Relaxed structures from a DFT study of the etch step (*O)2SiF2 + HF(g) + HF(g) → (*O)SiF3 + *OH + HF(g) (HF breaking the Si-O back bond, with a second HF as the proton's relay; once the site has reacted with 1 HF) on α-cristobalite SiO2(101) with 4.9 single silanols per nm²

They can include metastable forms and reference structures, such as a clean host or a free molecule. Learned potentials proposed many of the starting structures, and made any amorphous part.

A slab (F4H18O63Si32), relaxed in r2SCAN+rVV10 with the first 40 atoms held:
117
Lattice="12.8567 0 0 -2.0524 12.6918 0 0 0 25" pbc="T T F"
H 7.08 2.814 6
H 3.353 5.987 6
H -0.375 9.16 6
H 8.755 12.333 6
H 1.73 0.184 6.474
H 10.859 3.357 6.474
H 7.132 6.53 6.474
H 3.405 9.703 6.474
O 5.86 1.102 7.332
O 2.133 4.275 7.332
O 11.262 7.448 7.332
O 7.535 10.621 7.332
Si 6.589 2.542 7.355
Si 2.862 5.715 7.355
Si -0.866 8.888 7.355
Si 8.264 12.061 7.355
Si 2.254 0.295 7.843
O 9.267 0.518 7.774
Si 11.383 3.467 7.843
O 5.539 3.691 7.774
Si 7.656 6.64 7.843
O 1.812 6.864 7.774
Si 3.929 9.813 7.843
O 10.941 10.037 7.774
O 0 2.816 7.898
O 9.129 5.989 7.898
O 5.402 9.162 7.898
O 1.675 12.335 7.898
Si 5.232 0.017 8.345
O 2.383 1.84 8.29
Si 1.505 3.19 8.345
O 11.512 5.013 8.29
Si 10.634 6.363 8.345
O 7.785 8.186 8.29
Si 6.907 9.536 8.345
O 4.058 11.358 8.29
O 7.806 2.577 8.414
O 4.078 5.75 8.414
O 0.351 8.923 8.414
O 9.481 12.096 8.414
Si 1.649 8.06 8.845
Si 9.108 1.72 8.851
O 10.407 2.674 8.865
Si 5.378 4.893 8.853
O 6.677 5.851 8.86
O 2.948 9.022 8.863
Si 10.781 11.238 8.856
O -0.771 12.192 8.862
O 1.513 3.888 9.792
O 10.644 7.042 9.808
O 6.956 10.162 9.822
O 5.228 0.603 9.861
O 1.46 7.424 10.316
O 8.92 1.13 10.353
O 5.207 4.32 10.353
O 10.602 10.683 10.361
H 5.371 12.033 10.868
O 0.062 2.269 11.229
Si 0.819 3.7 11.228
O 9.045 5.545 11.233
Si 9.927 6.901 11.242
Si 6.214 10.036 11.25
Si 4.572 0.577 11.343
O 5.407 8.634 11.343
O 5.15 11.249 11.383
O 3.539 1.807 11.543
O -0.222 4.901 11.521
O 8.975 8.168 11.538
O 1.729 11.877 11.566
Si 1.899 7.699 11.846
Si 9.424 1.513 11.86
Si 5.661 4.582 11.888
Si 11.053 10.955 11.897
O 9.567 3.109 12.033
O 2.023 9.287 12.081
O 10.868 0.881 12.173
O 7.125 3.969 12.177
O 5.786 6.168 12.19
O 3.367 7.1 12.154
O -0.34 10.337 12.178
O -1.678 12.531 12.211
O 1.981 3.793 12.342
Si 8.669 4.418 12.338
O 5.743 0.789 12.429
Si 12.43 1.229 12.38
O 11.078 6.865 12.381
Si 4.908 7.5 12.377
O 7.361 10.099 12.386
Si 1.221 10.63 12.449
Si 3.28 2.904 12.727
Si -0.457 5.988 12.704
Si 8.691 9.242 12.724
O 4.578 3.866 12.846
O 0.82 6.981 12.811
O 8.356 0.88 12.878
O 9.967 10.23 12.855
Si 6.904 0.675 13.523
O -0.15 1.901 13.833
O 8.953 5.001 13.826
O 5.062 8.075 13.912
O 1.53 10.924 14.032
H 0.776 1.907 14.127
O 2.841 2.216 14.118
H 9.872 4.978 14.129
O -0.812 5.232 14.1
O 8.308 8.473 14.107
H 5.954 8.29 14.222
F 4.812 11.976 14.248
H -0.379 4.393 14.292
H 8.774 7.663 14.336
H 2.057 10.214 14.465
H 3.423 1.575 14.576
F 6.696 1.798 14.598
H 3.826 8.675 14.662
H 1.932 12.177 14.712
F 4.291 0.313 15.133
F 3 8.976 15.058

A slab (F4H18O63Si32), relaxed in r2SCAN+rVV10 with the first 40 atoms held:
117
Lattice="12.8567 0 0 -2.0524 12.6918 0 0 0 25" pbc="T T F"
H 7.08 2.814 6
H 3.353 5.987 6
H -0.375 9.16 6
H 8.755 12.333 6
H 1.73 0.184 6.474
H 10.859 3.357 6.474
H 7.132 6.53 6.474
H 3.405 9.703 6.474
O 5.86 1.102 7.332
O 2.133 4.275 7.332
O 11.262 7.448 7.332
O 7.535 10.621 7.332
Si 6.589 2.542 7.355
Si 2.862 5.715 7.355
Si -0.866 8.888 7.355
Si 8.264 12.061 7.355
Si 2.254 0.295 7.843
O 9.267 0.518 7.774
Si 11.383 3.467 7.843
O 5.539 3.691 7.774
Si 7.656 6.64 7.843
O 1.812 6.864 7.774
Si 3.929 9.813 7.843
O 10.941 10.037 7.774
O 0 2.816 7.898
O 9.129 5.989 7.898
O 5.402 9.162 7.898
O 1.675 12.335 7.898
Si 5.232 0.017 8.345
O 2.383 1.84 8.29
Si 1.505 3.19 8.345
O 11.512 5.013 8.29
Si 10.634 6.363 8.345
O 7.785 8.186 8.29
Si 6.907 9.536 8.345
O 4.058 11.358 8.29
O 7.806 2.577 8.414
O 4.078 5.75 8.414
O 0.351 8.923 8.414
O 9.481 12.096 8.414
Si 9.108 1.719 8.848
Si 1.65 8.063 8.848
Si 10.779 11.239 8.849
O 10.408 2.672 8.864
Si 5.377 4.892 8.851
O 6.677 5.848 8.86
O 2.947 9.027 8.863
O -0.769 12.189 8.862
O 1.532 3.888 9.791
O 10.639 7.038 9.81
O 6.95 10.151 9.829
O 5.24 0.599 9.864
O 8.933 1.116 10.348
O 5.199 4.287 10.336
O 1.463 7.463 10.334
O 10.576 10.685 10.347
H 5.406 11.994 10.906
O 0.105 2.252 11.222
Si 0.854 3.686 11.233
O 9.075 5.558 11.287
Si 9.96 6.91 11.27
Si 6.254 9.999 11.281
Si 4.606 0.544 11.35
O 5.425 8.615 11.381
O -0.187 4.877 11.541
O 5.205 11.228 11.457
O 3.559 1.75 11.587
O 9.02 8.18 11.58
O 1.804 11.823 11.571
Si 9.482 1.52 11.831
Si 5.7 4.543 11.858
Si 1.951 7.668 11.862
Si 11.079 10.946 11.863
O 9.634 3.113 11.976
O 10.913 0.856 12.139
O 7.162 3.894 12.094
O 5.841 6.12 12.148
O 3.418 7.056 12.109
O -0.31 10.291 12.051
O 2.071 9.249 12.203
O -1.608 12.518 12.187
O 2.025 3.765 12.341
Si 8.689 4.383 12.331
O 5.79 0.746 12.431
Si 12.476 1.203 12.362
O 11.145 6.868 12.371
Si 4.963 7.447 12.407
O 7.409 10.068 12.405
Si 1.22 10.593 12.426
Si 3.32 2.885 12.74
Si -0.416 5.972 12.719
O 4.634 3.823 12.837
O 0.882 6.939 12.83
Si 8.759 9.249 12.781
O 8.415 0.93 12.887
O 10.026 10.256 12.865
Si 6.961 0.759 13.506
O -0.126 1.864 13.825
O 8.867 4.853 13.862
O 5.264 7.876 13.938
O 1.363 10.963 14.032
H 0.794 1.874 14.135
O -0.773 5.23 14.119
O 2.89 2.229 14.153
H 9.751 5.078 14.178
O 8.61 8.542 14.221
H -0.393 4.363 14.292
F 4.93 12.082 14.328
H 7.766 8.124 14.423
H 4.732 8.559 14.364
H 1.859 10.299 14.533
H 3.495 1.625 14.62
F 6.702 1.884 14.562
H 1.883 12.207 14.671
H 4.164 10.77 14.843
F 3.729 9.955 15.043
F 4.385 0.266 15.101

A slab (F4H18O63Si32), relaxed in r2SCAN+rVV10 with the first 40 atoms held:
117
Lattice="12.8567 0 0 -2.0524 12.6918 0 0 0 25" pbc="T T F"
H 7.08 2.814 6
H 3.353 5.987 6
H -0.375 9.16 6
H 8.755 12.333 6
H 1.73 0.184 6.474
H 10.859 3.357 6.474
H 7.132 6.53 6.474
H 3.405 9.703 6.474
O 5.86 1.102 7.332
O 2.133 4.275 7.332
O 11.262 7.448 7.332
O 7.535 10.621 7.332
Si 6.589 2.542 7.355
Si 2.862 5.715 7.355
Si -0.866 8.888 7.355
Si 8.264 12.061 7.355
Si 2.254 0.295 7.843
O 9.267 0.518 7.774
Si 11.383 3.467 7.843
O 5.539 3.691 7.774
Si 7.656 6.64 7.843
O 1.812 6.864 7.774
Si 3.929 9.813 7.843
O 10.941 10.037 7.774
O 0 2.816 7.898
O 9.129 5.989 7.898
O 5.402 9.162 7.898
O 1.675 12.335 7.898
Si 5.232 0.017 8.345
O 2.383 1.84 8.29
Si 1.505 3.19 8.345
O 11.512 5.013 8.29
Si 10.634 6.363 8.345
O 7.785 8.186 8.29
Si 6.907 9.536 8.345
O 4.058 11.358 8.29
O 7.806 2.577 8.414
O 4.078 5.75 8.414
O 0.351 8.923 8.414
O 9.481 12.096 8.414
Si 1.649 8.061 8.847
Si 10.779 11.24 8.847
Si 9.109 1.719 8.85
O 10.407 2.678 8.859
Si 5.377 4.89 8.853
O 6.678 5.846 8.862
O 2.947 9.032 8.875
O -0.768 12.188 8.864
O 1.54 3.879 9.794
O 10.646 7.023 9.817
O 6.903 10.161 9.83
O 5.226 0.604 9.86
O 8.959 1.132 10.347
O 5.191 4.279 10.336
O 1.46 7.453 10.33
O 10.581 10.679 10.345
O 0.153 2.191 11.211
Si 0.88 3.635 11.237
O 9.135 5.48 11.29
Si 9.991 6.852 11.283
O 5.596 8.384 11.26
Si 6.273 9.862 11.289
H 4.249 10.748 11.297
Si 4.631 0.488 11.352
O 1.93 11.702 11.533
O 3.518 1.617 11.642
O -0.173 4.807 11.568
O 9.034 8.103 11.615
O 5.113 10.939 11.678
Si 9.513 1.46 11.833
Si 5.724 4.438 11.861
Si 1.985 7.607 11.85
Si -1.747 10.909 11.856
O 7.199 3.797 12.027
O 3.463 6.999 12.036
O -0.269 10.256 12.001
O 10.951 0.791 12.111
O 9.678 3.046 12.062
O 2.114 9.184 12.226
O -1.566 12.472 12.216
O 2.063 3.712 12.334
Si 8.707 4.315 12.332
O 5.858 5.987 12.264
O 5.815 0.686 12.427
Si 12.503 1.155 12.357
O 11.188 6.823 12.374
Si 5.013 7.349 12.369
O 7.442 10.02 12.384
Si 1.253 10.531 12.414
Si -0.383 5.916 12.735
Si 3.323 2.797 12.761
O 4.679 3.669 12.824
O 0.932 6.868 12.824
Si 8.789 9.205 12.788
O 8.461 0.826 12.879
O 10.07 10.196 12.855
Si 7 0.71 13.487
O -0.12 1.838 13.814
O 8.797 4.828 13.86
O 5.263 7.91 13.864
O 1.362 10.927 14.013
H 0.793 1.845 14.142
O -0.727 5.196 14.147
O 2.87 2.196 14.191
H 9.661 5.062 14.218
O 8.631 8.538 14.246
H -0.397 4.304 14.296
H 4.697 8.59 14.25
F 4.935 12.07 14.371
F 6.753 1.873 14.508
H 7.786 8.125 14.451
H 1.901 10.295 14.516
H 3.465 1.59 14.668
H 1.867 12.187 14.675
H 4.181 10.753 14.805
F 3.727 9.942 14.991
F 4.367 0.233 15.12

A slab (F4H18O63Si32), relaxed in r2SCAN+rVV10 with the first 40 atoms held:
117
Lattice="12.8567 0 0 -2.0524 12.6918 0 0 0 25" pbc="T T F"
H 7.08 2.814 6
H 3.353 5.987 6
H -0.375 9.16 6
H 8.755 12.333 6
H 1.73 0.184 6.474
H 10.859 3.357 6.474
H 7.132 6.53 6.474
H 3.405 9.703 6.474
O 5.86 1.102 7.332
O 2.133 4.275 7.332
O 11.262 7.448 7.332
O 7.535 10.621 7.332
Si 6.589 2.542 7.355
Si 2.862 5.715 7.355
Si -0.866 8.888 7.355
Si 8.264 12.061 7.355
Si 2.254 0.295 7.843
O 9.267 0.518 7.774
Si 11.383 3.467 7.843
O 5.539 3.691 7.774
Si 7.656 6.64 7.843
O 1.812 6.864 7.774
Si 3.929 9.813 7.843
O 10.941 10.037 7.774
O 0 2.816 7.898
O 9.129 5.989 7.898
O 5.402 9.162 7.898
O 1.675 12.335 7.898
Si 5.232 0.017 8.345
O 2.383 1.84 8.29
Si 1.505 3.19 8.345
O 11.512 5.013 8.29
Si 10.634 6.363 8.345
O 7.785 8.186 8.29
Si 6.907 9.536 8.345
O 4.058 11.358 8.29
O 7.806 2.577 8.414
O 4.078 5.75 8.414
O 0.351 8.923 8.414
O 9.481 12.096 8.414
Si 9.106 1.723 8.85
Si 10.779 11.236 8.849
O 10.41 2.671 8.868
Si 5.372 4.892 8.851
O 6.678 5.843 8.864
Si 1.648 8.066 8.85
O 2.952 9.025 8.862
O -0.771 12.189 8.862
O 1.521 3.842 9.818
O 10.652 7.003 9.828
O 6.972 10.135 9.834
O 5.321 0.594 9.858
O 5.128 4.309 10.334
O 1.436 7.514 10.346
O 10.567 10.659 10.336
O 8.897 1.151 10.354
H 5.286 11.764 10.681
O 9.147 5.386 11.219
Si 4.617 0.417 11.3
O 0.125 2.167 11.254
Si 0.878 3.6 11.277
Si 9.995 6.768 11.286
Si 6.308 9.922 11.29
O 1.81 11.686 11.329
O 5.48 8.536 11.355
O 5.28 11.19 11.456
O 3.577 1.62 11.552
O -0.152 4.784 11.632
O 9.003 7.997 11.637
Si 9.443 1.408 11.863
Si 5.654 4.487 11.855
Si 1.943 7.683 11.874
Si 11.083 10.871 11.855
O 7.126 3.835 11.97
O 3.411 7.038 12.024
O -0.305 10.214 12.022
O 10.896 0.755 12.062
O 9.545 2.975 12.236
O -1.62 12.436 12.217
Si 8.631 4.315 12.318
O 5.781 6.045 12.259
O 2.075 9.242 12.309
Si 12.443 1.112 12.363
O 2.063 3.618 12.377
O 11.151 6.71 12.409
Si 4.937 7.415 12.401
O 7.444 9.952 12.429
Si 1.218 10.606 12.378
O 5.735 0.523 12.469
Si 3.354 2.722 12.731
O 4.65 3.683 12.835
Si -0.354 5.903 12.799
O 0.893 6.933 12.828
Si 8.793 9.112 12.803
O 10.037 10.146 12.84
O 8.418 0.661 12.868
Si 6.989 0.205 13.395
O 8.69 5.015 13.774
O 1.366 11.341 13.831
O 12.562 1.738 13.852
O 5.127 7.921 13.925
O 3.006 1.968 14.129
H 5.024 8.85 14.141
F 4.922 11.466 14.053
H 0.589 1.903 14.202
H 3.344 1.076 14.26
O -0.417 5.264 14.271
H 8.328 7.554 14.336
O 8.677 8.447 14.264
H 11.852 4.534 14.493
H 9.261 4.64 14.461
H 1.161 10.828 14.616
F 6.773 1.144 14.693
H 8.12 1.551 15.52
F 10.336 3.705 15.474
H 9.885 2.885 15.641
F 8.957 1.657 15.947

A slab (F3H17O63Si32), relaxed in r2SCAN+rVV10 with the first 40 atoms held:
115
Lattice="12.8567 0 0 -2.0524 12.6918 0 0 0 25" pbc="T T F"
H 7.08 2.814 6
H 3.353 5.987 6
H -0.375 9.16 6
H 8.755 12.333 6
H 1.73 0.184 6.474
H 10.859 3.357 6.474
H 7.132 6.53 6.474
H 3.405 9.703 6.474
O 5.86 1.102 7.332
O 2.133 4.275 7.332
O 11.262 7.448 7.332
O 7.535 10.621 7.332
Si 6.589 2.542 7.355
Si 2.862 5.715 7.355
Si -0.866 8.888 7.355
Si 8.264 12.061 7.355
Si 2.254 0.295 7.843
O 9.267 0.518 7.774
Si 11.383 3.467 7.843
O 5.539 3.691 7.774
Si 7.656 6.64 7.843
O 1.812 6.864 7.774
Si 3.929 9.813 7.843
O 10.941 10.037 7.774
O 0 2.816 7.898
O 9.129 5.989 7.898
O 5.402 9.162 7.898
O 1.675 12.335 7.898
Si 5.232 0.017 8.345
O 2.383 1.84 8.29
Si 1.505 3.19 8.345
O 11.512 5.013 8.29
Si 10.634 6.363 8.345
O 7.785 8.186 8.29
Si 6.907 9.536 8.345
O 4.058 11.358 8.29
O 7.806 2.577 8.414
O 4.078 5.75 8.414
O 0.351 8.923 8.414
O 9.481 12.096 8.414
Si 9.105 1.719 8.849
Si 10.777 11.237 8.847
O 10.408 2.673 8.866
Si 5.378 4.891 8.856
O 6.681 5.845 8.862
Si 1.65 8.065 8.852
O 2.954 9.018 8.865
O -0.774 12.19 8.865
O 5.248 0.631 9.838
O 1.553 3.862 9.81
O 10.662 7.021 9.817
O 6.904 10.175 9.826
O 10.548 10.657 10.335
O 8.928 1.149 10.359
O 5.205 4.304 10.353
O 1.448 7.497 10.351
O 0.204 2.143 11.216
O 9.181 5.396 11.227
Si 4.575 0.407 11.287
Si 0.917 3.594 11.261
Si 9.999 6.793 11.264
O 5.645 8.344 11.253
Si 6.253 9.849 11.263
O 1.759 11.666 11.307
O 5.088 10.943 11.541
O 3.483 1.575 11.567
O -0.148 4.758 11.607
O 9.003 8.009 11.619
Si 9.534 1.412 11.83
Si 11.084 10.834 11.85
Si 5.706 4.44 11.89
Si 1.962 7.665 11.877
O 10.988 0.763 12.038
O 3.441 7.05 12.044
O -0.322 10.141 12
O 7.198 3.846 12.082
H 6.605 0.428 12.237
O 9.644 2.982 12.166
O -1.567 12.394 12.225
Si 12.538 1.095 12.338
Si 8.723 4.304 12.336
O 2.063 9.222 12.313
O 2.076 3.645 12.388
O 5.79 5.979 12.352
O 11.174 6.771 12.379
Si 4.986 7.377 12.38
O 7.426 9.994 12.377
Si 1.192 10.583 12.361
H 4.588 10.825 12.356
O 5.675 0.542 12.467
Si 3.349 2.7 12.727
Si -0.371 5.896 12.739
O 4.68 3.608 12.819
O 0.922 6.865 12.83
Si 8.744 9.136 12.758
O 10.029 10.119 12.844
O 8.534 0.669 12.887
O -0.129 1.756 13.813
O 8.925 4.936 13.822
O 5.068 8.092 13.832
O 1.309 11.294 13.823
O 2.962 1.994 14.146
H 0.774 1.726 14.163
H 9.828 4.912 14.165
O -0.738 5.196 14.164
H 5.943 8.257 14.202
O 8.393 8.431 14.18
Si 6.537 12.652 14.321
H 3.444 1.192 14.373
H -0.309 4.36 14.37
H 8.768 7.565 14.363
F 5.472 11.501 14.385
H 1.256 10.732 14.599
F 7.947 12.05 14.632
F 8.242 0.987 15.449

A slab (F3H17O63Si32), relaxed in r2SCAN+rVV10 with the first 40 atoms held:
115
Lattice="12.8567 0 0 -2.0524 12.6918 0 0 0 25" pbc="T T F"
H 7.08 2.814 6
H 3.353 5.987 6
H -0.375 9.16 6
H 8.755 12.333 6
H 1.73 0.184 6.474
H 10.859 3.357 6.474
H 7.132 6.53 6.474
H 3.405 9.703 6.474
O 5.86 1.102 7.332
O 2.133 4.275 7.332
O 11.262 7.448 7.332
O 7.535 10.621 7.332
Si 6.589 2.542 7.355
Si 2.862 5.715 7.355
Si -0.866 8.888 7.355
Si 8.264 12.061 7.355
Si 2.254 0.295 7.843
O 9.267 0.518 7.774
Si 11.383 3.467 7.843
O 5.539 3.691 7.774
Si 7.656 6.64 7.843
O 1.812 6.864 7.774
Si 3.929 9.813 7.843
O 10.941 10.037 7.774
O 0 2.816 7.898
O 9.129 5.989 7.898
O 5.402 9.162 7.898
O 1.675 12.335 7.898
Si 5.232 0.017 8.345
O 2.383 1.84 8.29
Si 1.505 3.19 8.345
O 11.512 5.013 8.29
Si 10.634 6.363 8.345
O 7.785 8.186 8.29
Si 6.907 9.536 8.345
O 4.058 11.358 8.29
O 7.806 2.577 8.414
O 4.078 5.75 8.414
O 0.351 8.923 8.414
O 9.481 12.096 8.414
Si 9.109 1.723 8.842
Si 1.647 8.064 8.848
Si 10.779 11.238 8.844
O 10.41 2.677 8.866
Si 5.375 4.892 8.858
O 6.683 5.84 8.865
O 2.951 9.018 8.866
O -0.772 12.191 8.864
O 1.542 3.897 9.786
O 10.641 6.985 9.834
O 6.946 10.147 9.835
O 5.252 0.605 9.867
O 8.944 1.133 10.336
O 1.413 7.481 10.335
O 10.573 10.654 10.331
O 5.17 4.316 10.357
O 0.301 2.094 11.178
Si 0.924 3.586 11.23
O 5.642 8.321 11.225
Si 4.603 0.38 11.328
O 9.298 5.276 11.305
Si 10.034 6.719 11.307
Si 6.303 9.801 11.278
O 1.86 11.616 11.37
O 3.515 1.537 11.644
O -0.187 4.684 11.615
O 9.009 7.906 11.687
O 5.113 10.822 11.665
Si 9.562 1.293 11.818
Si 1.974 7.589 11.846
Si -1.714 10.808 11.834
Si 5.711 4.426 11.883
O 3.457 6.968 11.924
H 5.407 11.722 11.875
O 11.061 0.73 11.978
O 7.195 3.816 11.999
O -0.259 10.115 11.958
O -1.506 12.362 12.236
Si 12.602 1.068 12.306
O 9.569 2.831 12.283
O 2.121 3.699 12.307
Si 4.976 7.342 12.335
O 2.096 9.131 12.33
Si 8.714 4.205 12.381
O 5.791 5.955 12.388
O 11.239 6.755 12.386
O 7.49 9.91 12.383
Si 1.253 10.507 12.376
O 5.756 0.517 12.483
O 8.624 0.307 12.734
Si 3.334 2.732 12.737
O 4.719 3.558 12.833
Si -0.347 5.832 12.756
O 0.977 6.762 12.815
Si 8.824 9.08 12.797
O 10.1 10.077 12.822
H 7.051 12.393 13.309
O -0.093 1.763 13.768
O 5.107 8.008 13.813
O 1.364 11.193 13.848
O 8.773 4.824 13.874
H 4.781 8.906 13.923
Si 6.23 0.573 14.001
H 0.815 1.788 14.113
O 2.823 2.146 14.165
O -0.685 5.136 14.185
F 7.094 1.829 14.344
H -0.387 4.229 14.313
H 9.639 5.01 14.252
O 8.694 8.496 14.297
H 7.93 7.947 14.494
F 4.871 11.942 14.485
H 3.398 1.532 14.637
H 1.136 10.671 14.619
F 4.978 0.709 14.968
